Relaxed structures from a DFT study of interstitial H in amorphous InGaZnO4 of low density (4.75 g/cm³)

They can include metastable forms and reference structures, such as a clean host or a free molecule. Learned potentials proposed many of the starting structures, and made any amorphous part.

A periodic cell (24 Ga, 24 In, 96 O and 24 Zn atoms), relaxed in r2SCAN:
168
Lattice="13.8357 0 0 0 13.8357 0 0 0 13.8357" pbc="T T T"
O 8.829 0.111 0.053
Zn 9.159 1.932 0.051
O 8.569 8.554 0.139
O 13.278 10.223 0.246
O 5.282 11.54 0.194
O 6.992 5.067 0.253
In 2.915 7.379 0.369
Zn 1.37 10.537 0.541
O 11.789 7.856 0.574
O 0.889 7.503 0.741
O 3.063 9.579 0.693
O 10.232 11.192 0.663
Zn 8.746 4.548 0.854
Ga 8.655 10.231 1.006
O 9.79 6.1 1.253
In 11.541 9.757 1.338
Zn 5.821 5.553 1.633
O 9.148 2.882 1.743
Zn 8.134 13.321 1.735
O 13.328 5.394 1.757
O 4.206 6.726 1.809
Ga 5.787 11.814 1.931
Zn 11.601 6.215 1.954
Zn 8.586 7.51 1.964
O 7.597 11.376 1.953
O 6.173 13.601 2.153
O 9.596 9.225 2.47
O 1.236 10.877 2.516
Zn 0.664 6.719 2.56
O 7.068 6.684 2.684
O 4.77 4.394 2.973
O 12.08 10.448 3.226
O 4.612 11.271 3.186
O 8.85 0.417 3.289
Ga 8.553 2.285 3.315
Ga 2.82 10.999 3.438
O 6.728 2.339 3.51
Ga 3.872 5.94 3.457
Ga 13.812 10.012 3.526
Ga 6.027 0.645 3.723
O 0.168 8.19 3.739
O 11.233 6.742 3.809
O 2.138 6.278 4.009
O 4.454 1.376 4.281
Ga 5.126 3.191 4.325
O 3.114 9.398 4.321
In 10.316 10.083 4.298
Ga 6.617 6.996 4.417
O 6.479 8.799 4.662
O 2.374 12.329 4.699
Zn 9.714 6.92 4.844
Zn 4.905 9.89 4.765
O 9.217 3.107 4.861
O 4.932 6.424 4.931
Zn 12.679 7.156 4.893
O 8.859 11.498 4.901
Ga 8.634 13.312 4.852
Zn 3.287 0.14 5.162
O 8.077 6.079 5.244
O 6.839 13.632 5.226
In 1.757 8.246 5.338
O 0.372 10.22 5.368
O 1.722 1.332 5.488
O 3.618 3.794 5.527
O 9.29 8.741 5.542
O 13.382 13.129 5.608
O 12.49 2.221 5.68
O 6.308 3.861 5.723
Ga 8.082 4.295 5.733
Zn 1.869 5.366 5.718
In 7.6 10.044 5.837
Ga 0.994 11.923 5.806
O 9.993 0.194 5.871
Zn 10.495 2.1 5.91
Ga 0.016 1.048 6.018
O 0.355 6.747 6.109
O 11.285 10.727 6.138
O 5.802 11.016 6.148
In 11.446 12.707 6.342
Ga 2.488 2.683 6.464
Zn 13.037 3.857 6.532
O 11.722 8.026 6.49
Ga 5.92 12.77 6.649
In 4.971 5.13 6.73
Zn 12.803 9.7 6.709
O 4.288 13.54 6.82
O 1.095 3.933 6.854
O 11.697 5.093 6.986
O 2.571 8.847 7.182
O 3.031 5.823 7.312
O 8.671 4.259 7.508
In 10.021 8.761 7.598
O 1.171 11.763 7.602
In 12.832 6.809 7.806
O 5.648 6.911 7.77
O 0.034 1.116 7.921
O 10.612 2.465 7.876
O 7.985 9.666 7.908
O 3.007 1.982 8.048
Ga 10.476 4.289 8.138
Zn 12.049 1.444 8.238
O 7.032 12.845 8.15
O 8.988 7.113 8.329
In 3.735 7.605 8.306
O 11.78 13.304 8.327
O 13.538 9.024 8.369
Zn 1.493 9.95 8.361
O 5.329 3.868 8.489
In 3.494 13.705 8.711
In 1.791 5.022 8.837
In 7.085 7.891 8.863
In 0.183 13.087 8.875
In 7.321 3.679 8.96
O 10.848 10.1 9.042
Zn 7.876 11.188 9.033
O 13.686 5.458 9.149
O 3.741 11.592 9.18
Ga 4.041 2.833 9.33
O 11.656 7.453 9.524
Ga 7.72 13.771 9.592
O 7.49 1.746 9.71
O 2.521 6.797 9.847
O 4.968 8.625 9.829
Ga 12.325 9.199 9.811
In 11.069 12.031 9.828
O 10.755 4.799 9.857
O 4.593 1.18 9.973
Ga 4.879 10.492 10.02
O 9.044 12.541 9.969
O 1.879 13.428 10.015
O 13.193 11.637 10.092
O 2.858 3.918 10.219
In 9.413 6.454 10.27
O 1.775 9.661 10.271
O 7.794 5.045 10.397
O 6.607 10.849 10.435
In 12.485 5.963 10.808
O 7.858 7.901 10.805
Ga 6.061 1.527 11.025
Ga 1.736 7.976 11.024
In 2.299 11.603 10.957
O 6.783 13.697 11.315
Ga 4.876 7.767 11.551
O 12.4 9.438 11.602
O 5.645 3.088 11.713
Zn 3.337 5.043 11.698
O 5.05 5.983 11.658
O 4.215 11.033 11.748
O 0.24 7.171 11.807
O 11.365 12.509 11.867
O 10.547 6.363 12.007
In 6.726 4.772 12.127
O 3.168 8.135 12.225
In 13.096 11.317 12.225
In 6.305 11.927 12.242
Zn 7.623 9.05 12.298
O 12.717 4.65 12.429
Zn 10.825 4.402 12.493
O 1.254 11.653 12.725
O 5.692 8.883 12.774
O 9.272 3.538 12.928
O 8.06 10.989 12.892
In 9.642 12.361 12.879
Zn 13.241 8.382 13.167
O 2.358 5.441 13.263
Ga 4.342 10.051 13.365
Zn 10.104 7.358 13.538
In 0.321 5.564 13.648

A periodic cell (24 Ga, 1 H, 24 In, 96 O and 24 Zn atoms, charge +1), relaxed in r2SCAN:
169
Lattice="13.8357 0 0 0 13.8357 0 0 0 13.8357" pbc="T T T"
O 8.579 8.555 0.169
O 5.308 11.409 0.192
O 6.997 5.311 0.269
O 13.296 10.259 0.275
In 2.877 7.349 0.408
O 11.785 7.906 0.617
Zn 1.401 10.529 0.557
O 10.216 11.268 0.623
O 3.071 9.528 0.677
O 0.853 7.499 0.774
Zn 8.704 4.616 0.909
Ga 8.66 10.282 0.971
O 9.791 6.127 1.294
In 11.526 9.839 1.331
O 8.78 2.818 1.53
Zn 8.035 13.409 1.6
Zn 5.799 5.605 1.665
O 13.302 5.394 1.806
O 4.167 6.739 1.859
O 7.593 11.427 1.906
Ga 5.766 11.778 1.926
Zn 11.596 6.256 1.994
Zn 8.56 7.546 1.978
O 6.074 13.587 2.112
O 9.592 9.277 2.443
O 1.246 10.844 2.537
Zn 0.648 6.712 2.6
O 7.048 6.739 2.73
O 4.749 4.399 2.997
O 8.775 0.415 3.199
Ga 8.463 2.281 3.205
O 4.61 11.24 3.21
O 12.067 10.463 3.255
O 6.655 2.318 3.523
Ga 3.847 5.932 3.496
Ga 13.798 9.999 3.536
Ga 2.814 10.988 3.481
Ga 5.954 0.63 3.679
O 11.211 6.749 3.845
O 0.148 8.18 3.777
O 2.113 6.269 4.057
O 4.397 1.356 4.291
Ga 5.084 3.173 4.336
In 10.285 10.078 4.289
O 3.094 9.395 4.383
Ga 6.595 6.997 4.467
O 2.354 12.314 4.741
O 9.182 3.09 4.755
Zn 9.666 6.887 4.839
O 6.47 8.788 4.777
Zn 4.898 9.85 4.782
Ga 8.611 13.308 4.759
Zn 12.663 7.132 4.926
O 8.838 11.5 4.901
O 4.909 6.411 4.966
Zn 3.23 0.143 5.177
O 6.809 13.62 5.184
O 8.045 6.043 5.264
In 1.732 8.225 5.368
O 0.338 10.214 5.389
O 1.685 1.324 5.531
O 9.256 8.728 5.502
O 3.589 3.774 5.566
O 13.34 13.1 5.641
O 12.475 2.217 5.662
O 6.278 3.817 5.74
Ga 8.053 4.243 5.694
O 9.971 0.189 5.789
Zn 10.47 2.097 5.836
Zn 1.86 5.348 5.762
Ga 0.967 11.909 5.841
In 7.596 10.077 5.904
Ga 13.808 1.023 6.025
O 0.332 6.731 6.155
O 11.19 10.688 6.24
O 5.764 11.011 6.183
In 11.383 12.687 6.348
Ga 2.461 2.661 6.507
Zn 13.027 3.84 6.524
O 11.717 8.032 6.511
Ga 5.827 12.78 6.53
In 4.968 5.1 6.75
Zn 12.788 9.708 6.708
O 1.078 3.918 6.914
O 4.259 13.591 6.859
O 11.709 5.097 6.99
O 2.482 8.796 7.251
O 3.028 5.792 7.359
O 8.671 4.218 7.469
In 10.009 8.792 7.53
O 1.138 11.729 7.635
O 5.614 6.896 7.741
O 10.599 2.461 7.816
In 12.795 6.813 7.839
O 0.009 1.113 7.936
O 8.011 9.667 7.947
O 3.04 1.97 8.086
Ga 10.473 4.28 8.111
Zn 12.014 1.428 8.229
O 9.011 7.079 8.237
O 6.887 12.823 8.186
In 3.714 7.585 8.335
O 11.735 13.303 8.322
O 13.397 9.086 8.447
Zn 1.392 9.919 8.405
O 5.397 3.873 8.555
H 6.723 11.944 8.597
In 7.106 7.833 8.746
In 3.592 13.75 8.812
In 1.753 5.018 8.861
In 0.232 13.111 8.899
In 7.407 3.626 8.976
O 13.67 5.512 9.205
O 3.843 11.625 9.222
Ga 4.038 2.896 9.317
O 10.591 10.102 9.262
O 11.585 7.446 9.559
O 7.511 1.632 9.691
Ga 7.742 13.602 9.708
O 10.727 4.794 9.838
O 5.03 8.552 9.842
Zn 8.496 10.338 9.821
O 2.549 6.754 9.921
Ga 12.188 9.193 9.892
In 11.12 12.103 9.895
Ga 4.954 10.426 9.993
O 1.942 13.414 10.038
O 13.208 11.686 10.117
O 4.608 1.358 10.163
O 2.85 3.934 10.24
In 9.47 6.517 10.193
O 9.072 12.442 10.192
O 7.722 5.188 10.316
O 1.825 9.631 10.278
O 6.672 10.967 10.252
O 8.148 8.354 10.587
In 12.46 5.967 10.856
In 2.376 11.57 10.961
Ga 6.165 1.493 11.114
Ga 1.734 7.964 11.06
O 6.664 13.574 11.257
Ga 4.878 7.623 11.543
O 5.106 5.829 11.65
Zn 3.262 5.137 11.687
O 12.37 9.482 11.656
O 4.291 10.915 11.73
O 0.215 7.196 11.831
O 11.409 12.568 11.932
O 10.498 6.426 11.99
In 6.941 4.704 12.19
O 3.2 8.056 12.243
In 6.32 11.829 12.239
In 13.122 11.359 12.261
O 6.572 2.634 12.412
Zn 7.645 8.932 12.36
Zn 10.72 4.457 12.519
O 12.617 4.68 12.496
O 5.732 8.756 12.733
O 1.308 11.608 12.715
O 9.044 3.79 12.825
O 8.103 10.934 12.815
In 9.603 12.46 12.835
Zn 13.242 8.41 13.212
O 2.299 5.438 13.277
Ga 4.374 9.929 13.348
Zn 8.336 2.093 13.543
Zn 10.13 7.37 13.573
O 8.544 0.165 13.683
In 0.267 5.559 13.697

A periodic cell (24 Ga, 1 H, 24 In, 96 O and 24 Zn atoms, charge +1), relaxed in HSE06:
169
Lattice="13.8357 0 0 0 13.8357 0 0 0 13.8357" pbc="T T T"
O 8.582 8.569 0.162
O 5.32 11.422 0.166
O 6.996 5.285 0.268
O 13.287 10.268 0.255
In 2.862 7.343 0.397
Zn 1.394 10.576 0.549
O 11.786 7.914 0.618
O 3.05 9.526 0.623
O 10.214 11.249 0.668
O 0.852 7.461 0.771
Zn 8.715 4.605 0.897
Ga 8.667 10.258 1.015
O 9.791 6.125 1.291
In 11.54 9.829 1.332
O 8.796 2.817 1.552
Zn 8.031 13.404 1.63
Zn 5.788 5.602 1.658
O 13.301 5.377 1.809
O 4.139 6.723 1.846
O 7.576 11.416 1.889
Ga 5.755 11.783 1.907
Zn 11.587 6.229 2.019
Zn 8.543 7.528 1.954
O 6.072 13.58 2.132
O 9.588 9.267 2.463
O 1.243 10.841 2.538
Zn 0.654 6.698 2.603
O 7.025 6.751 2.724
O 4.738 4.393 3.001
O 8.767 0.416 3.226
Ga 8.466 2.283 3.22
O 12.067 10.432 3.248
O 4.593 11.215 3.168
O 6.659 2.32 3.533
Ga 3.846 5.928 3.495
Ga 13.801 9.994 3.54
Ga 2.804 10.995 3.488
Ga 5.961 0.637 3.691
O 0.156 8.178 3.781
O 11.221 6.697 3.875
O 2.122 6.271 4.07
O 4.402 1.359 4.289
Ga 5.081 3.175 4.34
In 10.281 10.098 4.289
O 3.086 9.411 4.395
Ga 6.598 6.987 4.465
O 2.337 12.325 4.731
O 9.179 3.09 4.767
O 6.474 8.774 4.795
Zn 4.909 9.849 4.752
Ga 8.606 13.309 4.783
Zn 9.681 6.899 4.869
Zn 12.668 7.149 4.937
O 8.823 11.498 4.895
O 4.917 6.398 4.962
Zn 3.21 0.161 5.172
O 8.053 6.035 5.248
O 6.806 13.628 5.201
In 1.733 8.235 5.369
O 0.336 10.22 5.383
O 1.679 1.345 5.546
O 9.275 8.745 5.512
O 12.485 2.229 5.644
O 3.599 3.769 5.582
O 13.341 13.115 5.637
O 6.282 3.828 5.74
Ga 8.057 4.245 5.705
O 9.977 0.18 5.798
Zn 10.485 2.095 5.832
Zn 1.868 5.357 5.78
Ga 0.957 11.914 5.835
In 7.596 10.073 5.897
Ga 13.804 1.035 6.028
O 5.778 11.02 6.149
O 0.345 6.752 6.167
O 11.21 10.715 6.199
In 11.399 12.698 6.348
Ga 2.46 2.675 6.524
Zn 13.029 3.841 6.525
O 11.718 8.035 6.534
Ga 5.806 12.779 6.529
Zn 12.782 9.718 6.717
In 4.974 5.097 6.752
O 1.083 3.928 6.929
O 4.23 13.57 6.855
O 11.723 5.103 7.021
O 2.498 8.791 7.245
O 3.048 5.778 7.372
O 8.677 4.216 7.481
In 10.006 8.779 7.538
O 1.105 11.725 7.628
O 10.627 2.475 7.81
In 12.811 6.816 7.842
O 5.623 6.889 7.76
O 13.824 1.103 7.935
O 8.007 9.647 7.927
O 3.055 1.972 8.09
Ga 10.483 4.282 8.126
O 6.79 12.849 8.216
Zn 11.991 1.397 8.273
O 9.015 7.08 8.257
In 3.724 7.581 8.319
O 11.724 13.287 8.319
O 13.41 9.087 8.446
Zn 1.41 9.916 8.408
O 5.411 3.865 8.555
In 7.113 7.835 8.745
H 6.608 11.995 8.665
In 3.601 13.753 8.811
In 1.768 5.035 8.878
In 0.244 13.118 8.896
In 7.411 3.636 8.979
O 13.688 5.522 9.207
O 10.623 10.086 9.222
O 3.827 11.633 9.234
Ga 4.05 2.894 9.319
O 11.607 7.431 9.561
O 7.522 1.644 9.68
Ga 7.751 13.62 9.67
O 5.009 8.549 9.844
Zn 8.456 10.381 9.767
O 10.727 4.787 9.858
O 2.53 6.792 9.877
Ga 12.194 9.18 9.879
In 11.11 12.082 9.881
Ga 4.913 10.415 10.003
O 9.062 12.41 10.015
O 1.95 13.421 10.025
O 13.195 11.746 10.131
O 4.625 1.352 10.159
O 2.872 3.946 10.238
In 9.473 6.513 10.2
O 6.625 10.977 10.234
O 7.74 5.165 10.34
O 1.821 9.659 10.298
O 8.136 8.363 10.571
In 12.489 5.978 10.855
Ga 1.738 7.974 11.046
In 2.367 11.596 10.974
Ga 6.184 1.483 11.108
O 6.725 13.58 11.258
Ga 4.874 7.61 11.54
O 12.383 9.499 11.632
Zn 3.287 5.084 11.741
O 5.113 5.818 11.665
O 4.273 10.927 11.733
O 0.221 7.214 11.82
O 11.36 12.532 11.922
O 10.501 6.427 11.981
In 6.943 4.682 12.199
O 3.195 8.004 12.235
In 13.111 11.367 12.247
In 6.326 11.834 12.211
O 6.571 2.626 12.405
Zn 10.724 4.44 12.437
Zn 7.647 8.96 12.351
O 12.637 4.685 12.475
O 5.724 8.765 12.711
O 1.282 11.66 12.709
O 9.061 3.772 12.828
O 8.115 10.963 12.78
In 9.619 12.45 12.915
Zn 13.24 8.411 13.203
O 2.285 5.405 13.299
Ga 4.382 9.94 13.341
Zn 8.366 2.086 13.563
Zn 10.141 7.36 13.577
O 8.581 0.163 13.724
In 0.266 5.524 13.714

A periodic cell (24 Ga, 1 H, 24 In, 96 O and 24 Zn atoms, charge +1), relaxed in r2SCAN:
169
Lattice="13.8357 0 0 0 13.8357 0 0 0 13.8357" pbc="T T T"
O 8.569 8.588 0.141
O 5.283 11.524 0.135
O 6.977 5.231 0.267
O 13.239 10.219 0.313
In 2.867 7.383 0.402
O 11.759 7.866 0.595
O 3.019 9.585 0.617
Zn 1.326 10.546 0.631
O 0.843 7.511 0.779
O 10.252 11.285 0.779
Zn 8.7 4.6 0.916
Ga 8.657 10.279 1.009
O 9.774 6.12 1.288
In 11.503 9.753 1.399
O 8.805 2.794 1.533
Zn 5.77 5.577 1.635
Zn 8.006 13.408 1.656
O 13.293 5.402 1.822
O 4.159 6.751 1.841
Zn 8.527 7.541 1.939
O 7.556 11.423 1.919
Ga 5.741 11.808 1.902
Zn 11.576 6.252 1.995
O 6.055 13.609 2.127
O 9.564 9.25 2.484
Zn 0.64 6.722 2.608
O 1.207 10.873 2.584
O 7.037 6.695 2.682
O 4.74 4.404 2.99
O 4.574 11.216 3.134
O 8.811 0.406 3.208
Ga 8.487 2.27 3.209
O 12.056 10.437 3.287
O 6.677 2.332 3.524
Ga 3.842 5.945 3.478
Ga 2.797 10.994 3.491
Ga 13.783 10.003 3.592
Ga 5.966 0.647 3.701
O 11.22 6.795 3.843
O 0.154 8.185 3.794
O 2.113 6.274 4.049
O 4.409 1.376 4.298
Ga 5.1 3.19 4.334
O 3.093 9.38 4.344
In 10.283 10.075 4.333
Ga 6.607 6.99 4.414
O 9.216 3.086 4.744
O 6.502 8.79 4.658
Zn 4.913 9.832 4.689
O 2.388 12.309 4.771
Ga 8.636 13.301 4.774
O 4.917 6.438 4.938
Zn 9.688 6.933 4.86
Zn 12.665 7.149 4.947
O 8.832 11.492 4.917
Zn 3.268 0.14 5.194
O 8.064 6.062 5.223
O 6.843 13.645 5.176
In 1.744 8.233 5.378
O 0.354 10.205 5.434
O 1.725 1.323 5.552
O 3.616 3.791 5.557
Ga 8.086 4.265 5.646
O 9.264 8.741 5.586
O 12.502 2.19 5.7
O 6.307 3.85 5.732
O 13.397 13.1 5.682
O 9.998 0.184 5.801
Zn 1.855 5.361 5.75
Zn 10.488 2.093 5.851
In 7.571 10.042 5.875
Ga 1.006 11.893 5.874
Ga 0.02 1.022 6.064
O 5.763 11.021 6.057
O 0.342 6.74 6.166
O 11.243 10.712 6.2
In 11.427 12.697 6.358
Ga 2.494 2.683 6.498
Zn 13.047 3.831 6.534
O 11.707 8.022 6.545
Ga 5.907 12.765 6.537
In 4.976 5.153 6.715
Zn 12.773 9.694 6.761
O 1.099 3.922 6.897
O 4.325 13.608 6.852
O 11.713 5.075 6.972
O 2.55 8.844 7.225
O 3.031 5.814 7.334
O 8.713 4.23 7.413
In 10.004 8.774 7.63
O 5.638 6.933 7.74
O 1.214 11.721 7.668
O 10.617 2.434 7.833
In 12.796 6.78 7.846
O 7.945 9.644 7.95
O 0.061 1.125 7.98
O 3.046 2.008 8.101
Ga 10.492 4.258 8.112
O 6.904 12.724 8.141
Zn 12.045 1.411 8.246
O 8.992 7.103 8.347
In 3.735 7.599 8.32
O 11.833 13.272 8.335
O 13.49 9.033 8.449
Zn 1.424 9.889 8.398
O 5.353 3.925 8.502
H 5.449 12.003 8.738
In 3.671 0.013 8.786
In 7.363 3.639 8.833
In 1.752 5.048 8.846
In 7.081 7.831 8.88
In 0.276 13.107 8.902
O 4.544 11.742 9.042
O 10.829 10.105 9.121
O 13.647 5.432 9.194
Zn 7.939 11.095 9.163
Ga 4.034 2.964 9.33
Ga 7.718 13.735 9.458
O 7.473 1.71 9.613
O 11.626 7.422 9.564
O 10.736 4.773 9.834
O 2.487 6.808 9.841
O 9.08 12.556 9.802
O 4.981 8.537 9.885
Ga 12.262 9.144 9.884
In 11.119 12.047 9.866
O 2.103 13.249 9.967
O 4.62 1.424 10.17
Ga 4.978 10.359 10.209
O 2.844 3.984 10.256
O 7.733 4.988 10.31
In 9.382 6.389 10.276
O 1.882 9.673 10.29
O 13.296 11.795 10.252
O 6.728 10.683 10.633
O 7.796 7.796 10.849
In 12.453 5.933 10.853
Ga 6.206 1.495 11.089
Ga 1.753 7.966 11.056
In 2.14 11.565 11.149
O 6.693 13.562 11.086
Ga 4.964 7.606 11.609
O 12.408 9.491 11.645
Zn 3.264 5.137 11.743
O 5.108 5.803 11.681
O 4.103 11.011 11.705
O 0.224 7.203 11.815
O 11.315 12.55 11.905
O 10.531 6.389 12.005
In 6.942 4.666 12.18
O 3.219 7.993 12.226
Zn 7.637 9.075 12.268
In 6.468 11.979 12.329
O 6.588 2.579 12.439
In 13.008 11.371 12.357
O 12.645 4.656 12.507
Zn 10.753 4.434 12.585
O 9.07 3.773 12.846
O 5.689 8.863 12.757
O 8.18 10.993 12.933
O 1.16 11.758 12.895
In 9.667 12.493 13.033
Zn 13.224 8.388 13.204
O 2.295 5.431 13.32
Ga 4.341 10.028 13.325
Zn 10.08 7.367 13.547
Zn 8.298 2.097 13.565
O 8.422 0.138 13.691
In 0.266 5.556 13.717

A periodic cell (24 Ga, 1 H, 24 In, 96 O and 24 Zn atoms, charge +1), relaxed in HSE06:
169
Lattice="13.8357 0 0 0 13.8357 0 0 0 13.8357" pbc="T T T"
O 8.575 8.594 0.132
O 5.292 11.521 0.118
O 6.976 5.213 0.27
O 13.236 10.229 0.29
In 2.848 7.366 0.387
O 11.761 7.881 0.6
O 2.99 9.571 0.554
Zn 1.321 10.592 0.623
O 0.839 7.466 0.775
O 10.254 11.281 0.783
Zn 8.708 4.593 0.909
Ga 8.663 10.275 1.008
O 9.772 6.123 1.286
In 11.51 9.76 1.387
O 8.821 2.797 1.552
Zn 5.765 5.585 1.634
Zn 8.01 13.401 1.668
O 13.284 5.384 1.829
O 4.13 6.737 1.829
Zn 8.516 7.539 1.918
O 7.547 11.416 1.897
Ga 5.738 11.81 1.889
Zn 11.565 6.239 2.02
O 6.058 13.601 2.141
O 9.564 9.259 2.482
Zn 0.644 6.706 2.612
O 1.211 10.871 2.583
O 7.016 6.726 2.681
O 4.731 4.399 2.991
O 4.562 11.195 3.1
O 8.802 0.409 3.223
Ga 8.491 2.274 3.22
O 12.056 10.41 3.274
O 6.681 2.334 3.529
Ga 3.84 5.94 3.477
Ga 2.793 11.004 3.499
Ga 13.785 10 3.585
Ga 5.977 0.654 3.706
O 0.161 8.185 3.795
O 11.224 6.754 3.872
O 2.119 6.276 4.059
O 4.418 1.375 4.297
Ga 5.097 3.191 4.335
In 10.277 10.095 4.319
Ga 6.607 6.984 4.418
O 3.087 9.4 4.362
O 6.495 8.777 4.702
Zn 4.92 9.844 4.684
O 9.211 3.087 4.756
O 2.378 12.32 4.766
Ga 8.636 13.304 4.786
O 4.922 6.42 4.935
Zn 9.698 6.942 4.893
O 8.822 11.493 4.908
Zn 12.667 7.167 4.956
Zn 3.261 0.156 5.201
O 8.069 6.053 5.21
O 6.846 13.656 5.188
In 1.741 8.248 5.375
O 0.351 10.214 5.42
O 1.724 1.336 5.575
O 3.624 3.784 5.569
O 9.28 8.762 5.589
O 12.516 2.201 5.682
O 6.307 3.857 5.729
Ga 8.086 4.264 5.659
O 13.398 13.113 5.678
O 10.009 0.177 5.798
Zn 10.506 2.091 5.842
Zn 1.862 5.374 5.768
In 7.576 10.044 5.871
Ga 0.997 11.899 5.865
O 5.785 11.04 6.042
Ga 0.018 1.031 6.07
O 0.352 6.764 6.178
O 11.258 10.736 6.158
In 11.44 12.705 6.351
Ga 2.49 2.699 6.513
Zn 13.046 3.836 6.529
Ga 5.905 12.776 6.544
O 11.704 8.026 6.564
In 4.982 5.144 6.717
Zn 12.765 9.705 6.758
O 1.1 3.933 6.909
O 4.319 13.602 6.866
O 11.723 5.086 6.993
O 2.559 8.843 7.215
O 3.05 5.798 7.347
O 8.709 4.226 7.431
In 10.001 8.77 7.634
O 1.185 11.717 7.656
O 10.646 2.452 7.822
O 5.642 6.924 7.755
In 12.807 6.789 7.85
O 7.942 9.64 7.94
O 0.04 1.105 7.984
O 3.055 2.016 8.108
Ga 10.499 4.265 8.118
O 6.886 12.735 8.155
Zn 12.021 1.381 8.288
In 3.742 7.599 8.297
O 11.81 13.258 8.329
O 8.997 7.113 8.362
O 13.49 9.048 8.443
Zn 1.434 9.886 8.4
O 5.372 3.913 8.502
H 5.432 12.002 8.744
In 3.672 0.027 8.79
In 7.371 3.638 8.853
In 1.759 5.071 8.861
In 7.087 7.833 8.868
In 0.28 13.1 8.899
O 10.834 10.107 9.099
Zn 7.915 11.101 9.15
O 4.536 11.739 9.051
O 13.657 5.446 9.196
Ga 4.043 2.972 9.331
Ga 7.717 13.737 9.464
O 7.467 1.708 9.62
O 11.647 7.423 9.563
O 10.732 4.777 9.841
O 2.45 6.863 9.778
O 9.079 12.557 9.768
O 4.968 8.533 9.884
Ga 12.264 9.148 9.871
In 11.108 12.042 9.861
O 2.108 13.236 9.951
O 4.621 1.427 10.172
Ga 4.968 10.351 10.212
O 13.268 11.832 10.247
O 2.864 4.008 10.251
O 7.744 4.964 10.34
In 9.372 6.38 10.281
O 1.866 9.701 10.309
O 6.714 10.684 10.63
O 7.795 7.796 10.827
In 12.468 5.949 10.851
Ga 1.745 7.977 11.038
Ga 6.204 1.486 11.096
O 6.706 13.561 11.103
In 2.151 11.583 11.162
Ga 4.946 7.586 11.595
O 12.41 9.511 11.625
O 5.112 5.784 11.697
O 4.093 11 11.703
Zn 3.283 5.079 11.805
O 0.222 7.221 11.803
O 11.297 12.533 11.899
O 10.531 6.387 11.992
In 6.938 4.642 12.196
O 3.202 7.919 12.21
Zn 7.625 9.054 12.27
In 13.006 11.378 12.336
In 6.483 11.966 12.32
O 6.585 2.568 12.443
Zn 10.759 4.419 12.526
O 12.66 4.663 12.487
O 5.669 8.849 12.738
O 9.083 3.757 12.851
O 8.193 11.003 12.923
O 1.141 11.799 12.879
In 9.68 12.489 13.053
Zn 13.221 8.39 13.197
O 2.275 5.385 13.35
Ga 4.346 10.028 13.32
Zn 8.327 2.089 13.58
Zn 10.097 7.356 13.551
O 8.468 0.137 13.715
In 0.258 5.516 13.739
